Relaxed point defects in KNbO2 (P-62m)

Each is one defect in a periodic cell, named by the atoms that it adds and removes. Nearby atoms may have rearranged, and its site needn't be the most stable one. Unless it was free, the lattice is the bulk crystal's, which may come from another functional.

Nb in place of one K atom (K23Nb25O48, charge -4), loosely relaxed in r2SCAN:
96
Lattice="10.7386 0 0 5.3693 9.2999 0 0 0 12.6224" pbc="T T T"
K 0.949 1.59 0.009
K 14.252 9.273 0.014
O 8.061 4.635 1.58
O 2.7 4.661 1.607
O 10.72 9.291 1.608
O 5.438 9.181 1.758
O 2.683 1.547 2.036
O 8.046 1.538 1.984
O 5.362 3.099 2.008
O 10.752 3.1 1.983
O 5.351 6.179 2.019
O 10.741 6.207 2.007
O 8.08 7.757 2.019
O 13.425 7.751 2.036
Nb 6.912 0 3.107
Nb 4.569 1.342 3.108
Nb 1.911 3.311 3.106
Nb 7.301 3.314 3.093
Nb 4.227 4.646 3.111
Nb 9.585 4.635 3.093
Nb 12.662 6.013 3.108
Nb 7.24 6.061 3.055
Nb 9.969 7.958 3.11
Nb 9.958 1.352 3.153
Nb 4.643 7.96 3.328
Nb 6.889 9.257 3.329
O 8.777 0.066 4.325
O 6.272 1.585 4.339
O 11.66 1.73 4.326
O 6.239 4.65 4.328
O 11.594 4.659 4.334
O 8.96 6.22 4.333
O 3.583 3.079 4.383
O 8.934 3.123 4.397
O 3.575 6.18 4.404
O 11.646 7.738 4.383
O 8.967 9.292 4.398
O 5.793 8.575 5.331
K 2.611 1.508 6.248
K 5.402 6.173 6.23
K 8.062 7.709 6.232
K 13.489 7.793 6.248
K 5.4 0.008 6.299
K 8.064 1.54 6.26
K 5.369 3.092 6.291
K 10.739 3.086 6.258
K 13.396 4.62 6.299
K 8.042 4.669 6.294
K 10.748 6.195 6.292
Nb 5.417 9.201 7.403
O 8.969 3.061 8.128
O 3.586 6.201 8.106
O 8.943 9.295 8.124
O 8.755 0.022 8.243
O 6.275 1.565 8.212
O 11.706 1.722 8.233
O 3.6 3.064 8.173
O 6.25 4.614 8.208
O 11.61 4.648 8.214
O 8.986 6.196 8.201
O 6.402 7.512 8.221
O 11.651 7.719 8.178
Nb 4.569 1.34 9.448
Nb 9.938 1.392 9.442
Nb 4.26 4.67 9.437
Nb 4.564 7.823 9.433
Nb 9.935 7.941 9.438
Nb 7.033 9.261 9.437
Nb 1.949 3.331 9.476
Nb 7.313 3.262 9.465
Nb 9.627 4.598 9.462
Nb 7.321 5.922 9.493
Nb 12.67 6.01 9.45
Nb 12.251 9.279 9.478
O 5.379 3.068 10.54
O 10.761 6.181 10.539
O 8.018 1.503 10.596
O 2.695 1.581 10.58
O 10.798 3.105 10.592
O 5.436 6.142 10.598
O 8.072 7.666 10.596
O 13.388 7.758 10.588
O 16.101 9.294 10.85
O 8.09 4.592 10.993
O 2.728 4.678 10.969
O 10.693 9.279 10.966
K 6.324 1.65 12.581
K 9.039 2.944 12.584
K 3.646 2.976 12.587
K 6.128 4.617 12.583
K 11.516 4.648 12.578
K 3.67 6.335 12.614
K 9.043 6.301 12.585
K 6.33 7.635 12.581
K 11.705 7.629 12.588
K 8.786 9.289 12.613

Nb in place of one K atom (K23Nb25O48, charge +1, atomic moments summing to 0.9 μB), loosely relaxed in r2SCAN:
96
Lattice="10.7386 0 0 5.3693 9.2999 0 0 0 12.6224" pbc="T T T"
O 8.06 4.639 1.667
O 2.702 4.665 1.661
O 10.718 9.292 1.66
O 10.707 0.055 1.824
O 8.04 1.542 2.061
O 2.67 1.553 2.059
O 5.372 3.099 2.058
O 10.752 3.109 2.06
O 5.391 6.206 2.068
O 10.739 6.196 2.058
O 8.038 7.735 2.067
O 13.428 7.765 2.06
Nb 4.574 1.355 3.138
Nb 1.948 3.334 3.139
Nb 7.278 3.293 3.148
Nb 4.244 4.633 3.148
Nb 9.614 4.645 3.148
Nb 12.65 6.019 3.139
Nb 9.976 7.938 3.147
Nb 12.244 9.282 3.14
Nb 9.869 1.507 3.163
Nb 7.297 5.964 3.154
Nb 4.588 7.84 3.16
Nb 7.025 9.247 3.16
O 0.994 1.689 4.328
O 14.146 9.284 4.326
O 6.266 1.567 4.372
O 3.597 3.087 4.409
O 8.967 3.067 4.431
O 6.242 4.633 4.379
O 11.616 4.657 4.366
O 3.618 6.244 4.385
O 8.974 6.21 4.384
O 6.368 7.571 4.443
O 11.636 7.729 4.411
O 8.89 9.288 4.38
Nb 10.737 0.002 5.122
K 5.361 0.006 6.319
K 5.378 3.096 6.33
K 8.048 4.657 6.326
K 13.42 4.659 6.319
K 10.74 6.189 6.329
K 2.677 1.541 6.375
K 8.051 1.529 6.376
K 10.757 3.095 6.374
K 5.364 6.178 6.387
K 8.074 7.746 6.387
K 13.435 7.756 6.376
O 0.908 1.571 8.228
O 6.274 1.568 8.248
O 3.588 3.091 8.22
O 8.951 3.096 8.218
O 3.585 6.21 8.249
O 11.636 7.738 8.22
O 6.263 7.751 8.189
O 14.287 9.298 8.239
O 3.566 0 8.255
O 6.24 4.642 8.257
O 11.61 4.65 8.254
O 8.966 6.214 8.251
Nb 4.591 1.353 9.493
Nb 9.961 1.351 9.455
Nb 1.918 3.299 9.481
Nb 7.288 3.304 9.488
Nb 4.229 4.64 9.487
Nb 9.599 4.642 9.487
Nb 7.273 6.006 9.486
Nb 12.643 6.002 9.493
Nb 4.606 7.958 9.451
Nb 9.974 7.954 9.488
Nb 6.908 9.292 9.45
Nb 12.288 9.29 9.481
O 2.68 1.547 10.573
O 8.056 1.549 10.573
O 5.372 3.102 10.583
O 10.738 3.096 10.572
O 5.366 6.206 10.573
O 10.735 6.198 10.583
O 8.049 7.755 10.573
O 13.427 7.752 10.574
O 10.737 0.001 10.948
O 2.683 4.643 10.972
O 8.051 4.654 10.973
O 10.744 9.298 10.972
K 3.446 0.001 12.594
K 8.829 0.002 12.603
K 6.331 1.665 12.61
K 11.691 1.654 12.603
K 3.646 2.981 12.61
K 9.012 2.99 12.597
K 11.5 4.649 12.609
K 6.128 4.657 12.61
K 9.011 6.321 12.611
K 14.384 6.315 12.595
K 11.703 7.632 12.61
K 6.313 7.664 12.605

Nb in place of one K atom (K23Nb25O48, charge -1, atomic moments summing to 0.7 μB), loosely relaxed in r2SCAN:
96
Lattice="10.7386 0 0 5.3693 9.2999 0 0 0 12.6224" pbc="T T T"
K 8.814 -0.001 0.002
K 0.961 1.664 0.005
K 6.315 1.666 0.007
K 3.654 2.995 0.007
K 6.138 4.636 0.007
K 11.507 4.663 0.007
K 9.023 6.302 0.008
K 6.328 7.64 0.011
K 11.686 7.632 0.007
O 8.076 4.613 1.646
O 2.71 4.683 1.648
O 10.697 9.295 1.649
O 10.73 0.008 1.721
O 8.002 1.529 2.026
O 2.691 1.598 2.033
O 10.785 3.135 2.025
O 5.417 6.163 2.03
O 8.062 7.692 2.032
O 13.379 7.767 2.031
O 5.373 3.097 2.07
O 10.74 6.194 2.07
Nb 9.91 1.44 3.113
Nb 1.945 3.35 3.13
Nb 7.305 5.95 3.132
Nb 4.552 7.862 3.118
Nb 7.021 9.291 3.12
Nb 12.234 9.291 3.129
Nb 4.572 1.353 3.151
Nb 7.299 3.277 3.152
Nb 9.618 4.617 3.153
Nb 4.25 4.662 3.155
Nb 12.653 6.019 3.15
Nb 9.948 7.947 3.154
O 8.727 0.004 4.32
O 11.738 1.745 4.326
O 6.37 7.562 4.348
O 3.551 -0.001 4.415
O 6.267 1.57 4.386
O 3.596 3.091 4.408
O 6.245 4.635 4.387
O 11.613 4.659 4.382
O 3.593 6.224 4.423
O 8.97 6.208 4.391
O 11.634 7.731 4.408
O 8.96 3.079 4.452
Nb 10.738 0.002 5.038
K 5.364 0.006 6.308
K 5.375 3.1 6.312
K 8.048 4.657 6.31
K 13.418 4.655 6.308
K 10.737 6.194 6.312
K 2.637 1.532 6.358
K 8.085 1.511 6.363
K 10.755 3.056 6.364
K 5.375 6.238 6.362
K 8.017 7.765 6.36
K 13.462 7.785 6.359
O 6.274 1.567 8.248
O 3.587 3.091 8.225
O 8.952 3.093 8.225
O 3.587 6.213 8.246
O 8.961 6.217 8.249
O 11.637 7.739 8.224
O 3.561 -0.001 8.251
O 0.922 1.595 8.291
O 6.24 4.647 8.254
O 11.61 4.649 8.254
O 6.283 7.716 8.264
O 14.261 9.298 8.297
Nb 4.587 1.349 9.489
Nb 9.965 1.342 9.478
Nb 1.921 3.309 9.493
Nb 7.29 3.303 9.488
Nb 4.231 4.647 9.487
Nb 9.599 4.639 9.488
Nb 7.277 5.997 9.494
Nb 12.648 6.003 9.489
Nb 4.607 7.964 9.476
Nb 9.967 7.957 9.487
Nb 6.905 9.293 9.475
Nb 12.278 9.293 9.492
O 8.043 1.549 10.588
O 2.688 1.554 10.59
O 5.371 3.101 10.577
O 10.744 3.108 10.588
O 5.371 6.193 10.589
O 10.737 6.199 10.577
O 8.058 7.745 10.589
O 13.416 7.748 10.589
O 8.058 4.642 10.977
O 2.691 4.656 10.977
O 5.369 9.299 10.974
O 10.73 9.298 10.978
K 9.024 2.969 12.62
K 3.657 6.33 12.62
K 8.797 9.298 12.62

Nb in place of one K atom (K23Nb25O48, charge -3, atomic moments summing to 0.9 μB), loosely relaxed in r2SCAN:
96
Lattice="10.7386 0 0 5.3693 9.2999 0 0 0 12.6224" pbc="T T T"
K 0.948 1.594 0.013
K 14.25 9.275 0.014
O 8.063 4.633 1.588
O 2.703 4.663 1.611
O 10.717 9.29 1.612
O 5.436 9.183 1.753
O 2.677 1.541 2.042
O 8.045 1.537 1.986
O 5.361 3.101 2.013
O 10.753 3.101 1.985
O 5.354 6.181 2.024
O 10.741 6.207 2.012
O 8.076 7.755 2.023
O 13.433 7.752 2.042
Nb 6.914 0.001 3.108
Nb 4.567 1.34 3.108
Nb 9.959 1.35 3.147
Nb 1.91 3.31 3.106
Nb 7.3 3.307 3.094
Nb 4.23 4.649 3.112
Nb 9.591 4.632 3.095
Nb 12.664 6.016 3.108
Nb 7.241 6.059 3.058
Nb 9.965 7.957 3.111
Nb 4.655 7.968 3.329
Nb 6.877 9.251 3.331
O 8.785 0.066 4.329
O 6.268 1.581 4.342
O 11.657 1.723 4.331
O 6.243 4.647 4.328
O 11.601 4.661 4.336
O 8.96 6.215 4.333
O 3.581 3.083 4.38
O 8.934 3.123 4.392
O 3.579 6.185 4.4
O 11.645 7.74 4.381
O 8.959 9.291 4.395
O 5.795 8.569 5.354
K 2.621 1.507 6.245
K 5.394 6.17 6.229
K 8.068 7.714 6.23
K 13.486 7.785 6.246
K 5.397 0.005 6.288
K 8.066 1.548 6.252
K 5.367 3.092 6.278
K 10.731 3.09 6.251
K 13.4 4.623 6.286
K 8.041 4.669 6.276
K 10.748 6.195 6.278
Nb 5.42 9.199 7.394
O 8.764 0.026 8.22
O 6.273 1.566 8.21
O 11.703 1.721 8.212
O 3.599 3.069 8.189
O 8.956 3.085 8.157
O 6.255 4.611 8.216
O 11.613 4.65 8.214
O 3.582 6.182 8.151
O 8.986 6.187 8.211
O 6.4 7.516 8.206
O 11.649 7.718 8.19
O 8.956 9.286 8.167
Nb 9.934 1.396 9.45
Nb 4.253 4.653 9.444
Nb 4.562 7.844 9.421
Nb 9.955 7.939 9.447
Nb 7.021 9.271 9.418
Nb 4.581 1.334 9.455
Nb 1.938 3.321 9.467
Nb 7.307 3.263 9.46
Nb 9.626 4.603 9.458
Nb 7.314 5.933 9.479
Nb 12.665 6 9.454
Nb 12.263 9.283 9.468
O 5.379 3.08 10.538
O 10.75 6.18 10.539
O 7.995 1.514 10.587
O 2.704 1.592 10.567
O 10.801 3.13 10.585
O 5.434 6.127 10.576
O 8.085 7.661 10.574
O 13.373 7.752 10.57
O 5.379 9.277 10.863
O 8.084 4.599 10.969
O 2.718 4.665 10.956
O 10.71 9.28 10.956
K 6.32 1.65 12.598
K 9.037 2.948 12.585
K 3.643 2.976 12.601
K 6.131 4.619 12.595
K 11.519 4.65 12.595
K 3.67 6.333 12.612
K 9.041 6.299 12.596
K 6.336 7.624 12.59
K 11.707 7.631 12.602
K 8.788 9.288 12.611

Nb in place of one O atom (K24Nb25O47, charge +1), loosely relaxed in r2SCAN:
96
Lattice="10.7386 0 0 5.3693 9.2999 0 0 0 12.6224" pbc="T T T"
K 6.251 1.684 0.011
K 3.707 3.024 0.016
K 6.133 4.538 0.023
K 11.518 4.746 0.014
K 3.645 6.311 0.004
K 9.101 6.266 0.022
K 11.633 7.611 0.012
K 8.807 9.298 0.009
Nb 5.438 9.25 1.247
O 2.671 4.621 1.685
O 8.038 4.674 1.681
O 10.762 9.295 1.684
O 2.78 1.57 2.079
O 7.985 1.632 2.073
O 5.367 3.092 2.093
O 10.698 3.206 2.072
O 5.334 6.082 2.068
O 10.742 6.2 2.092
O 8.16 7.72 2.069
O 13.358 7.672 2.079
Nb 9.889 1.471 3.016
Nb 7.257 6.027 3.145
Nb 4.523 7.822 3.068
Nb 7.068 9.296 3.11
Nb 4.642 1.343 3.187
Nb 1.898 3.28 3.161
Nb 7.255 3.36 3.193
Nb 4.198 4.6 3.192
Nb 9.564 4.695 3.194
Nb 12.619 5.945 3.19
Nb 10.016 7.96 3.189
Nb 12.308 9.294 3.16
O 9.002 0.007 4.252
O 11.586 1.508 4.277
O 6.223 7.8 4.315
O 6.324 1.576 4.415
O 3.563 3.039 4.437
O 11.572 4.609 4.412
O 6.208 4.691 4.412
O 8.934 6.266 4.418
O 11.687 7.73 4.435
O 9.026 9.296 4.448
O 8.899 3.182 4.463
O 3.538 6.125 4.45
K 5.385 0.007 6.338
K 10.723 0.009 6.304
K 2.646 1.528 6.324
K 8.079 1.53 6.316
K 5.37 3.099 6.315
K 10.738 3.071 6.319
K 13.401 4.636 6.339
K 8.033 4.676 6.339
K 5.364 6.223 6.325
K 10.735 6.197 6.314
K 8.028 7.765 6.327
K 13.457 7.77 6.319
O 6.291 1.574 8.227
O 3.58 3.07 8.199
O 8.963 3.069 8.233
O 11.593 4.64 8.232
O 6.227 4.653 8.227
O 8.958 6.23 8.22
O 11.656 7.731 8.201
O 3.538 -0.001 8.254
O 11.621 1.531 8.285
O 14.334 6.233 8.25
O 6.246 7.775 8.26
O 14.334 9.298 8.294
Nb 4.602 1.351 9.467
Nb 1.915 3.304 9.458
Nb 7.276 3.315 9.465
Nb 4.221 4.627 9.459
Nb 9.592 4.658 9.462
Nb 7.276 5.996 9.455
Nb 12.636 5.989 9.469
Nb 9.985 7.952 9.46
Nb 6.919 9.293 9.548
Nb 12.283 9.292 9.461
Nb 9.958 1.35 9.558
Nb 4.597 7.95 9.551
O 5.343 6.151 10.548
O 8.1 7.746 10.55
O 2.718 1.552 10.561
O 8.026 1.581 10.564
O 5.368 3.098 10.554
O 10.718 3.144 10.557
O 10.736 6.199 10.554
O 13.402 7.72 10.566
O 2.679 4.632 10.951
O 8.041 4.669 10.952
O 10.746 9.295 10.951
O 5.385 9.286 11.163
K 6.539 7.246 12.416
K 8.452 0.01 12.484
K 11.874 2.02 12.458
K 9.008 2.994 12.617

Nb in place of one O atom (K24Nb25O47, charge +3), loosely relaxed in r2SCAN:
96
Lattice="10.7386 0 0 5.3693 9.2999 0 0 0 12.6224" pbc="T T T"
K 6.344 7.657 0.02
O 2.672 4.614 1.673
O 8.009 4.651 1.654
O 15.99 9.295 1.669
O 5.447 0.21 1.842
O 2.696 1.635 1.924
O 8.021 1.616 1.905
O 5.336 3.198 2.046
O 10.753 5.974 1.957
O 10.691 3.068 2.086
O 5.35 6.213 2.059
O 13.447 7.691 2.058
O 8.155 7.768 2.184
Nb 10.49 7.811 2.883
Nb 1.53 0.365 3.057
Nb 9.699 1.341 3.136
Nb 7.204 3.309 3.099
Nb 12.549 3.284 3.132
Nb 4.245 4.622 3.124
Nb 12.68 5.933 3.142
Nb 7.219 5.97 3.121
Nb 15.241 7.971 3.141
Nb 7.285 0.077 3.183
Nb 4.359 1.338 3.25
Nb 9.548 4.607 3.155
O 6.269 7.812 4.241
Nb 8.578 8.368 4.22
O 6.253 1.541 4.256
O 3.585 3.029 4.342
O 3.658 6.22 4.345
O 11.914 7.682 4.333
O 11.432 1.688 4.351
O 8.869 3.033 4.376
O 6.177 4.628 4.364
O 11.577 4.679 4.371
O 8.891 6.134 4.443
O 14.308 9.26 4.57
K 0.044 0.015 6.317
K 5.527 0.002 6.329
K 5.374 3.066 6.314
K 10.697 3.134 6.334
K 8.019 4.605 6.333
K 2.69 4.657 6.308
K 5.382 6.207 6.303
K 10.754 6.218 6.313
K 2.616 1.627 6.385
K 8.05 1.554 6.377
K 13.471 7.694 6.398
K 8.027 7.665 6.706
O 3.607 3.089 8.21
O 8.959 3.078 8.23
O 6.243 4.649 8.244
O 11.612 4.641 8.236
O 11.643 7.728 8.229
O 3.575 0.021 8.252
O 6.281 1.575 8.264
O 11.635 1.568 8.259
O 3.612 6.206 8.257
O 9.008 6.178 8.295
O 6.225 7.722 8.259
O 14.29 9.289 8.264
Nb 1.541 -0.001 9.502
Nb 4.585 1.365 9.485
Nb 9.952 1.356 9.487
Nb 1.929 3.303 9.467
Nb 7.288 3.303 9.479
Nb 4.24 4.635 9.47
Nb 9.611 4.615 9.494
Nb 7.254 5.997 9.509
Nb 12.63 6.001 9.47
Nb 4.591 7.949 9.499
Nb 9.988 7.945 9.498
Nb 12.291 9.287 9.483
O 2.688 1.548 10.577
O 8.047 1.554 10.565
O 5.37 3.104 10.551
O 10.749 3.094 10.557
O 5.371 6.199 10.581
O 10.745 6.197 10.584
O 8.059 7.75 10.583
O 13.414 7.739 10.567
O 2.694 4.665 10.939
O 5.372 0.026 10.97
O 8.057 4.647 10.962
O 16.09 9.29 10.972
K 8.777 0.002 12.542
K 11.709 7.64 12.549
K 3.483 0.001 12.605
K 6.309 1.726 12.579
K 11.667 1.661 12.562
K 3.656 3.016 12.568
K 9.029 3.013 12.591
K 11.524 4.602 12.564
K 6.124 4.673 12.581
K 3.651 6.302 12.601
K 8.999 6.293 12.604

Nb in place of one O atom (K24Nb25O47, charge -1), loosely relaxed in r2SCAN:
96
Lattice="10.7386 0 0 5.3693 9.2999 0 0 0 12.6224" pbc="T T T"
K 6.23 1.695 0.026
K 3.728 3.047 0.026
K 9.015 2.983 0.014
K 6.151 4.538 0.033
K 11.521 4.758 0.031
K 9.098 6.246 0.03
K 3.648 6.315 0.015
K 11.602 7.599 0.023
K 8.806 9.296 0.018
Nb 5.378 9.297 1.111
O 2.682 4.636 1.675
O 8.05 4.655 1.68
O 10.747 9.295 1.672
O 2.799 1.612 2.064
O 7.938 1.618 2.067
O 5.368 3.095 2.102
O 10.736 3.235 2.067
O 5.366 6.063 2.065
O 10.741 6.2 2.102
O 8.17 7.68 2.065
O 13.314 7.678 2.064
Nb 9.906 1.438 3.001
Nb 4.54 7.856 3.011
Nb 7.03 9.293 3.025
Nb 4.625 1.34 3.19
Nb 1.909 3.291 3.157
Nb 7.269 3.34 3.196
Nb 4.209 4.615 3.194
Nb 9.577 4.673 3.196
Nb 7.267 6.012 3.154
Nb 12.632 5.963 3.192
Nb 10.002 7.96 3.192
Nb 12.295 9.292 3.158
O 14.313 9.296 4.247
O 11.631 1.549 4.257
O 6.256 7.752 4.279
O 6.311 1.572 4.433
O 11.586 4.618 4.428
O 6.214 4.677 4.428
O 8.946 6.253 4.433
O 3.572 3.053 4.453
O 8.916 3.152 4.472
O 3.549 6.147 4.456
O 11.673 7.731 4.453
O 9.002 9.298 4.451
K 5.375 0.006 6.335
K 10.728 0.006 6.252
K 2.644 1.528 6.311
K 8.08 1.52 6.309
K 5.374 3.1 6.315
K 10.747 3.062 6.309
K 13.409 4.644 6.336
K 8.04 4.667 6.338
K 5.371 6.232 6.311
K 10.734 6.193 6.315
K 8.02 7.765 6.311
K 13.458 7.772 6.31
O 6.29 1.575 8.22
O 3.585 3.069 8.195
O 8.967 3.062 8.231
O 11.592 4.638 8.225
O 6.22 4.657 8.227
O 8.959 6.237 8.221
O 11.653 7.727 8.196
O 6.251 7.766 8.248
O 0.891 1.54 8.267
O 14.338 6.236 8.252
O 8.904 9.298 8.255
O 14.321 9.296 8.273
Nb 4.601 1.346 9.47
Nb 1.915 3.3 9.459
Nb 7.28 3.317 9.468
Nb 4.22 4.632 9.467
Nb 9.588 4.653 9.466
Nb 7.273 6.002 9.462
Nb 12.64 5.986 9.471
Nb 9.981 7.956 9.467
Nb 12.287 9.29 9.459
Nb 9.962 1.341 9.567
Nb 4.599 7.961 9.565
Nb 6.907 9.296 9.564
O 2.738 1.564 10.572
O 8.003 1.585 10.572
O 5.368 3.098 10.557
O 10.727 3.161 10.569
O 5.354 6.14 10.57
O 10.737 6.197 10.557
O 8.108 7.733 10.57
O 13.379 7.708 10.574
O 2.676 4.63 10.963
O 8.044 4.663 10.96
O 10.751 9.296 10.963
O 5.376 9.295 11.224
K 11.917 2.051 12.485
K 6.548 7.244 12.483
K 13.749 9.298 12.495

Nb in place of one O atom (K24Nb25O47, charge -3), loosely relaxed in r2SCAN:
96
Lattice="10.7386 0 0 5.3693 9.2999 0 0 0 12.6224" pbc="T T T"
K 9.04 3.004 0.02
K 6.131 4.679 0.029
K 3.649 6.295 0.013
K 11.649 7.658 0.048
K 6.263 1.668 0.06
O 10.587 0.001 1.602
O 2.711 4.609 1.614
O 8.056 4.701 1.625
O 2.671 1.569 1.828
O 7.972 7.749 1.791
O 5.434 0.082 1.943
O 8.03 1.64 1.871
O 10.814 6.032 1.921
O 13.425 7.71 1.905
O 5.403 3.209 2.033
O 10.701 3.116 2.06
O 5.374 6.204 2.07
Nb 1.617 0.15 2.935
Nb 10.013 7.798 3.022
Nb 9.784 1.354 3.124
Nb 1.941 3.257 3.133
Nb 7.291 3.336 3.101
Nb 4.253 4.631 3.122
Nb 9.606 4.676 3.133
Nb 12.668 5.961 3.074
Nb 7.332 6.123 3.114
Nb 15.199 7.992 3.143
Nb 7.424 0.045 3.175
Nb 4.311 1.414 3.274
O 6.335 1.576 4.219
O 11.815 7.714 4.207
O 11.566 1.644 4.298
O 6.242 4.674 4.335
O 8.918 3.096 4.414
O 11.597 4.68 4.367
O 14.333 6.238 4.373
O 6.317 7.752 4.351
O 3.628 3.142 4.523
O 9.018 0.009 4.645
O 8.933 6.199 4.556
Nb 8.532 8.635 4.618
K 5.602 0.012 6.246
K 10.728 3.112 6.242
K 5.34 6.186 6.223
K 10.771 6.264 6.249
K 0.139 0.013 6.255
K 8.067 1.575 6.323
K 5.409 3.042 6.256
K 8.035 4.589 6.306
K 13.395 4.687 6.273
K 13.444 7.714 6.314
K 2.609 1.689 6.375
K 7.924 7.445 6.779
O 6.283 1.579 8.245
O 3.616 3.092 8.211
O 8.967 3.063 8.222
O 11.598 4.629 8.234
O 6.234 4.653 8.22
O 14.327 6.22 8.235
O 11.653 7.707 8.224
O 14.281 9.295 8.231
O 11.619 1.566 8.264
O 9.055 6.15 8.344
O 6.164 7.699 8.3
O 8.899 9.276 8.257
Nb 4.59 1.329 9.473
Nb 9.933 1.343 9.485
Nb 1.928 3.3 9.471
Nb 7.272 3.293 9.488
Nb 4.23 4.641 9.469
Nb 9.596 4.587 9.527
Nb 7.258 5.954 9.535
Nb 12.63 5.978 9.479
Nb 9.988 7.942 9.499
Nb 15.285 7.965 9.507
Nb 6.885 9.29 9.507
Nb 12.268 9.288 9.485
O 2.669 1.537 10.582
O 8.034 1.541 10.583
O 5.355 3.093 10.566
O 10.759 3.073 10.575
O 5.343 6.189 10.58
O 10.757 6.177 10.6
O 8.034 7.748 10.59
O 13.394 7.721 10.592
O 5.38 0.004 10.979
O 10.687 0.006 10.979
O 2.699 4.64 10.956
O 8.045 4.598 11.002
K 8.735 0.007 12.565
K 11.651 1.652 12.618
K 3.669 2.998 12.603
K 11.538 4.588 12.612
K 9.022 6.286 12.594
K 6.253 7.637 12.606
K 8.876 9.297 12.612

Nb in place of one O atom (K24Nb25O47, charge +2, atomic moments summing to 0.9 μB), loosely relaxed in r2SCAN:
96
Lattice="10.7386 0 0 5.3693 9.2999 0 0 0 12.6224" pbc="T T T"
K 6.344 7.655 0.019
O 10.618 0.007 1.653
O 2.675 4.613 1.664
O 8.007 4.653 1.653
O 5.452 0.204 1.812
O 2.691 1.628 1.921
O 8.018 1.617 1.91
O 5.339 3.19 2.047
O 10.753 5.968 1.959
O 13.446 7.694 2.046
O 10.691 3.07 2.087
O 5.35 6.215 2.059
O 8.144 7.765 2.178
Nb 10.488 7.818 2.871
Nb 1.518 0.355 3.055
Nb 9.705 1.342 3.137
Nb 7.208 3.309 3.105
Nb 12.562 3.285 3.13
Nb 4.246 4.618 3.126
Nb 12.69 5.932 3.137
Nb 7.218 5.971 3.124
Nb 15.241 7.981 3.142
Nb 7.253 0.082 3.189
Nb 9.548 4.607 3.157
Nb 4.375 1.329 3.251
Nb 8.582 8.366 4.219
O 6.263 1.561 4.283
O 11.436 1.692 4.349
O 11.917 7.672 4.325
O 6.273 7.809 4.258
O 3.58 3.036 4.358
O 8.869 3.036 4.383
O 6.179 4.629 4.37
O 11.583 4.681 4.369
O 3.652 6.214 4.352
O 8.886 6.128 4.451
O 14.308 9.267 4.568
K 0.045 0.016 6.317
K 5.528 0.001 6.328
K 5.368 3.07 6.319
K 10.698 3.136 6.337
K 8.017 4.602 6.34
K 2.688 4.657 6.311
K 5.379 6.208 6.306
K 10.756 6.222 6.312
K 2.618 1.628 6.386
K 8.052 1.558 6.382
K 13.467 7.701 6.396
K 8.019 7.665 6.705
O 3.576 0.022 8.243
O 3.603 3.092 8.214
O 8.959 3.081 8.234
O 11.612 4.647 8.23
O 6.243 4.655 8.238
O 3.607 6.21 8.243
O 11.642 7.731 8.231
O 6.278 1.578 8.254
O 11.631 1.568 8.253
O 9.007 6.18 8.283
O 6.223 7.725 8.26
O 14.291 9.293 8.255
Nb 1.54 0.002 9.503
Nb 9.955 1.347 9.488
Nb 4.593 1.355 9.484
Nb 1.923 3.305 9.47
Nb 7.281 3.306 9.481
Nb 4.235 4.646 9.471
Nb 9.606 4.625 9.496
Nb 7.264 5.986 9.508
Nb 12.641 5.99 9.471
Nb 9.983 7.949 9.498
Nb 15.326 7.952 9.499
Nb 12.288 9.294 9.483
O 2.688 1.545 10.58
O 8.047 1.552 10.568
O 5.368 3.105 10.554
O 10.747 3.095 10.56
O 5.37 6.201 10.585
O 10.742 6.197 10.586
O 13.416 7.74 10.569
O 8.059 7.752 10.587
O 2.697 4.651 10.948
O 5.377 0.015 10.976
O 8.059 4.632 10.971
O 16.095 9.285 10.977
K 8.772 0.002 12.542
K 11.713 7.631 12.545
K 3.482 -0.001 12.604
K 6.313 1.727 12.571
K 11.67 1.663 12.558
K 3.66 3.008 12.569
K 9.032 3.007 12.594
K 11.523 4.601 12.562
K 6.122 4.672 12.58
K 3.653 6.302 12.597
K 8.998 6.291 12.599
